Relaxed point defects in AlAs (P63mc)

Each is one defect in a periodic cell, named by the atoms that it adds and removes. Nearby atoms may have rearranged, and its site needn't be the most stable one. Unless it was free, the lattice is the bulk crystal's, which may come from another functional.

One Al vacancy (Al23As24, charge -3), relaxed in r2SCAN+rVV10:
47
Lattice="7.9937 0 -6.5721 -3.9968 6.9227 -6.5721 3.9968 6.9227 6.5721" pbc="T T T"
Al 4.021 4.643 -9.872
Al 5.93 8.127 -9.851
As 4.004 4.594 -7.4
As 1.975 8.064 -7.385
As 5.979 8.061 -7.377
Al 2.001 5.749 -6.584
Al 6.085 5.713 -6.621
Al -2.001 5.877 -6.619
Al 3.977 9.217 -6.57
Al 7.975 9.242 -6.582
As 8.023 2.312 -4.249
As 4.019 2.297 -4.125
As -1.97 5.797 -4.129
As 2.013 5.774 -4.116
As 6.031 5.765 -4.124
As -0.002 9.231 -4.123
As 4.011 9.239 -4.102
As 8.016 9.244 -4.115
As 6.01 12.72 -4.125
Al 6.096 1.216 -3.292
Al 8.018 4.522 -3.284
Al 4.025 4.61 -3.3
Al 1.996 8.088 -3.287
Al 6.02 8.068 -3.29
Al 4.02 11.563 -3.287
Al 2.031 1.173 -3.181
Al 0.002 4.638 -3.201
Al 10.004 8.069 -3.201
As 1.8 1.253 -0.762
As -0.012 4.416 -0.787
As 3.966 4.596 -0.827
As 7.982 4.606 -0.808
As 1.98 8.067 -0.824
As 5.975 8.071 -0.827
As 10.128 8.156 -0.785
As 3.976 11.528 -0.824
As -0.014 11.554 -0.828
Al 3.89 2.232 -0.048
Al 1.884 5.714 -0.043
Al 5.968 5.751 -0.009
Al 9.962 5.865 -0.049
Al 3.977 9.22 0.021
Al 8.06 9.152 -0.048
As 1.993 5.779 2.447
As 6.007 5.792 2.46
As 4.014 9.24 2.464
Al 3.998 4.624 3.273

One Al vacancy (Al23As24, charge -1, atomic moments summing to 1 μB), relaxed in r2SCAN+rVV10:
47
Lattice="7.9937 0 -6.5721 -3.9968 6.9227 -6.5721 3.9968 6.9227 6.5721" pbc="T T T"
Al 4.023 4.636 -9.868
As 3.996 4.62 -7.398
As 1.961 8.083 -7.401
As 5.974 8.082 -7.426
Al 4.032 2.313 -6.557
Al -1.982 5.846 -6.616
Al 1.986 5.76 -6.583
Al 6.03 5.754 -6.595
Al 3.979 9.233 -6.581
As 7.986 2.349 -4.212
As 3.991 2.309 -4.095
As -1.966 5.777 -4.124
As 1.99 5.763 -4.105
As 6.01 5.782 -4.119
As 0.006 9.232 -4.141
As 4.009 9.235 -4.115
As 8.019 9.236 -4.114
As 6.014 12.714 -4.114
Al 6.033 1.199 -3.308
Al 4.01 4.626 -3.286
Al 8.003 4.593 -3.293
Al -2.028 8.108 -3.341
Al 1.996 8.076 -3.294
Al 6.017 8.08 -3.289
Al 0.013 11.533 -3.292
Al 4.013 11.552 -3.293
Al 2.02 1.139 -3.172
Al 0 4.596 -3.21
As 1.77 1.227 -0.758
As 3.981 4.594 -0.823
As 7.997 4.632 -0.82
As 2.002 8.038 -0.83
As 6.012 8.064 -0.828
As 10.038 8.101 -0.822
As 0.023 11.523 -0.825
As 3.988 11.522 -0.835
As -0.029 4.48 -0.747
Al 3.873 2.246 -0.049
Al 1.947 5.712 -0.006
Al 5.983 5.756 0.006
Al 10.031 5.79 -0.006
Al 0.001 9.216 -0.017
Al 4.004 9.219 0.004
As 2.01 5.776 2.464
As 6.005 5.782 2.462
As 4.045 9.233 2.455
Al 2.046 8.088 3.292

One Al vacancy (Al23As24, charge +1), relaxed in r2SCAN+rVV10:
47
Lattice="7.9937 0 -6.5721 -3.9968 6.9227 -6.5721 3.9968 6.9227 6.5721" pbc="T T T"
Al 4.072 4.618 -9.922
Al 2.029 8.04 -9.914
As 2.055 8.013 -7.459
As 6.016 8.11 -7.453
As 4.045 4.573 -7.436
Al -1.845 5.945 -6.796
Al -0.054 9.012 -6.725
Al 2.055 5.714 -6.599
Al 5.956 5.806 -6.563
Al 4.016 9.229 -6.594
Al 6.065 12.665 -6.589
Al 3.958 2.298 -6.515
As -1.948 5.797 -4.264
As 7.998 2.341 -4.162
As 0.019 9.173 -4.225
As 2.05 5.744 -4.127
As 6.011 5.774 -4.115
As 4.044 9.193 -4.142
As 8.057 9.225 -4.135
As 6.043 12.658 -4.14
As 4.004 2.279 -4.046
Al 0.033 11.494 -3.358
Al 0.03 4.602 -3.345
Al 4.034 4.602 -3.263
Al 8.024 4.659 -3.318
Al -1.96 8.06 -3.346
Al 2.038 8.052 -3.325
Al 6.049 8.077 -3.295
Al 4.067 11.473 -3.292
Al 2.156 1.018 -2.979
As 8.03 4.61 -0.856
As 0.09 11.595 -0.894
As 3.972 4.488 -0.81
As -0.057 4.631 -0.834
As 2.03 8.045 -0.84
As 6.023 8.005 -0.83
As 9.986 8.109 -0.781
As 4.06 11.463 -0.827
As 0.145 2.253 -0.086
Al 2.007 5.731 -0.003
Al 6.013 5.705 0.018
Al 0.06 9.263 -0.027
Al 4.047 9.153 0.081
As 6.064 5.73 2.488
As 2.04 5.782 2.453
As 4.15 9.152 2.6
Al 2.065 8.094 3.29

One Al vacancy (Al23As24, charge +3), loosely relaxed in r2SCAN+rVV10:
47
Lattice="7.9937 0 -6.5721 -3.9968 6.9227 -6.5721 3.9968 6.9227 6.5721" pbc="T T T"
Al 2.034 8.036 -9.924
As 2.06 8.029 -7.465
As 6.023 8.029 -7.469
As 3.99 4.607 -7.404
Al 4.046 2.339 -6.56
Al 5.958 5.747 -6.561
Al 4.073 9.201 -6.587
Al 6.012 12.671 -6.555
Al 2.02 5.749 -6.541
Al 0.419 9.432 -6.459
As 8.006 2.329 -4.189
As 4.075 2.348 -4.097
As -1.96 5.754 -4.08
As 2.034 5.78 -4.102
As 6.025 5.793 -4.119
As 0.052 9.217 -4.108
As 4.039 9.211 -4.13
As 8.031 9.22 -4.112
As 6.04 12.666 -4.119
Al -1.981 8.088 -3.356
Al 0.075 4.618 -3.268
Al 4.038 4.658 -3.313
Al 8.017 4.652 -3.324
Al 2.062 8.067 -3.273
Al 6.036 8.085 -3.283
Al 0.017 11.531 -3.302
Al 4.061 11.503 -3.32
Al 8.017 11.512 -3.278
As 3.97 4.626 -0.864
As 8.031 4.585 -0.868
As -0.028 11.498 -0.855
As 4.06 11.499 -0.862
As -0.02 4.566 -0.795
As 2.007 8.033 -0.824
As 6.061 8.037 -0.804
As 10.052 8.09 -0.804
As 0.204 2.196 -0.093
Al 1.992 5.745 0.042
Al 6.032 5.715 -0.03
Al 0.001 9.17 0.001
Al 4.02 9.169 -0.021
Al 2.017 12.179 0.154
As 6.038 5.691 2.449
As 2.038 5.768 2.477
As 3.984 9.253 2.464
Al 6.032 8.066 2.663
Al 2.023 8.062 3.285

One Al vacancy (Al23As24, charge -2, atomic moments summing to 0.5 μB), loosely relaxed in r2SCAN+rVV10:
47
Lattice="7.9937 0 -6.5721 -3.9968 6.9227 -6.5721 3.9968 6.9227 6.5721" pbc="T T T"
Al 4.027 4.64 -9.869
Al 5.907 8.121 -9.86
Al 2.101 8.144 -9.84
As 4.007 4.636 -7.4
As 1.948 8.097 -7.37
As 5.975 8.078 -7.383
Al 4.066 2.321 -6.561
Al 6.086 5.74 -6.614
Al 1.995 5.772 -6.575
Al -1.989 5.855 -6.61
Al 3.98 9.238 -6.553
As 8.001 2.314 -4.288
As 4.021 2.3 -4.093
As -1.973 5.794 -4.127
As 2.005 5.77 -4.111
As 6.023 5.765 -4.121
As -0.02 9.221 -4.118
As 4.011 9.236 -4.09
As 8.017 9.242 -4.113
As 6.013 12.724 -4.096
Al 7.999 4.521 -3.292
Al 4.017 4.62 -3.293
Al 1.989 8.08 -3.291
Al 6.024 8.063 -3.29
Al 4.014 11.558 -3.287
Al 2.017 1.154 -3.201
Al -0.005 4.645 -3.193
As 1.76 1.226 -0.781
As -0.044 4.381 -0.775
As 3.964 4.603 -0.824
As 7.999 4.633 -0.813
As 1.995 8.043 -0.827
As 6.03 8.071 -0.827
As 10.072 8.105 -0.845
As 0.017 11.53 -0.835
As 3.989 11.534 -0.831
Al 3.856 2.257 -0.028
Al 1.88 5.695 -0.04
Al 5.979 5.756 0
Al 10.029 5.803 0.005
Al -0.001 9.226 -0.012
Al 4.006 9.22 -0.005
As 1.986 5.762 2.449
As 4.04 9.261 2.436
As 6.002 5.78 2.458
Al 3.995 4.611 3.266
Al 2.049 8.08 3.272

One Al vacancy (Al23As24, atomic moments summing to 1.5 μB), relaxed in r2SCAN+rVV10:
47
Lattice="7.9937 0 -6.5721 -3.9968 6.9227 -6.5721 3.9968 6.9227 6.5721" pbc="T T T"
Al 4.003 4.621 -9.858
As 3.975 4.618 -7.397
As 1.963 8.086 -7.415
As 5.991 8.065 -7.411
Al 4.006 2.316 -6.562
Al 6.013 5.724 -6.593
Al -2.029 5.794 -6.555
Al 1.98 5.772 -6.577
Al 3.988 9.221 -6.581
As 8.004 2.303 -4.177
As 3.987 2.317 -4.101
As -1.978 5.764 -4.093
As 2 5.768 -4.109
As 6.011 5.777 -4.13
As 0.021 9.243 -4.111
As 4.006 9.234 -4.118
As 8.01 9.233 -4.112
As 6 12.693 -4.12
Al 6.003 1.163 -3.325
Al 0.014 4.594 -3.255
Al 4.016 4.628 -3.293
Al 8.008 4.604 -3.32
Al -1.99 8.087 -3.316
Al 2.008 8.074 -3.288
Al 6.013 8.08 -3.297
Al 0.015 11.545 -3.277
Al 4.003 11.548 -3.288
Al 1.986 1.17 -3.25
As 1.926 1.202 -0.787
As 0.008 4.497 -0.794
As 4.004 4.63 -0.832
As 7.985 4.611 -0.843
As 1.984 8.035 -0.831
As 5.993 8.079 -0.837
As 10.008 8.103 -0.811
As -0.008 11.529 -0.817
As 3.975 11.546 -0.829
Al 3.963 2.334 0.004
Al 1.985 5.722 0.01
Al 5.997 5.778 0.006
Al 9.997 5.789 -0.009
Al 0.001 9.218 -0.006
Al 3.978 9.226 -0.007
As 4.003 9.233 2.444
As 2.016 5.778 2.469
As 6.003 5.786 2.468
Al 2.019 8.086 3.306

One Al vacancy (Al23As24, charge +2, atomic moments summing to 0.3 μB), loosely relaxed in r2SCAN+rVV10:
47
Lattice="7.9937 0 -6.5721 -3.9968 6.9227 -6.5721 3.9968 6.9227 6.5721" pbc="T T T"
Al 2.03 8.036 -9.921
As 2.067 8.026 -7.464
As 4.014 4.588 -7.417
As 6.017 8.056 -7.446
Al 2.04 5.739 -6.567
Al 5.963 5.76 -6.562
Al 4.045 9.217 -6.581
Al 0.2 9.265 -6.574
Al 6.026 12.66 -6.57
Al 4.007 2.321 -6.534
As 8.015 2.327 -4.156
As 0.038 9.199 -4.15
As 4.044 2.324 -4.073
As -1.965 5.766 -4.136
As 2.044 5.766 -4.116
As 6.021 5.784 -4.12
As 4.042 9.207 -4.13
As 8.039 9.219 -4.124
As 6.033 12.659 -4.128
Al 0.057 4.608 -3.311
Al 4.041 4.638 -3.287
Al 8.021 4.655 -3.322
Al -1.965 8.073 -3.331
Al 2.054 8.061 -3.297
Al 6.043 8.079 -3.291
Al 0.025 11.517 -3.331
Al 4.054 11.492 -3.299
Al 8.027 11.516 -3.304
As 8.022 4.594 -0.862
As 0.005 11.521 -0.874
As -0.021 4.602 -0.827
As 3.991 4.596 -0.834
As 2.022 8.048 -0.834
As 6.059 8.029 -0.83
As 10.018 8.086 -0.801
As 4.068 11.475 -0.839
As 0.168 2.227 -0.079
Al 6.035 5.735 0.003
Al 2.006 5.752 0.017
Al 0.027 9.202 -0.009
Al 4.047 9.152 0.021
Al 2.049 12.45 0.02
As 6.048 5.718 2.473
As 2.038 5.775 2.462
As 4.058 9.205 2.513
Al 6.074 8.029 3.207
Al 2.038 8.077 3.283
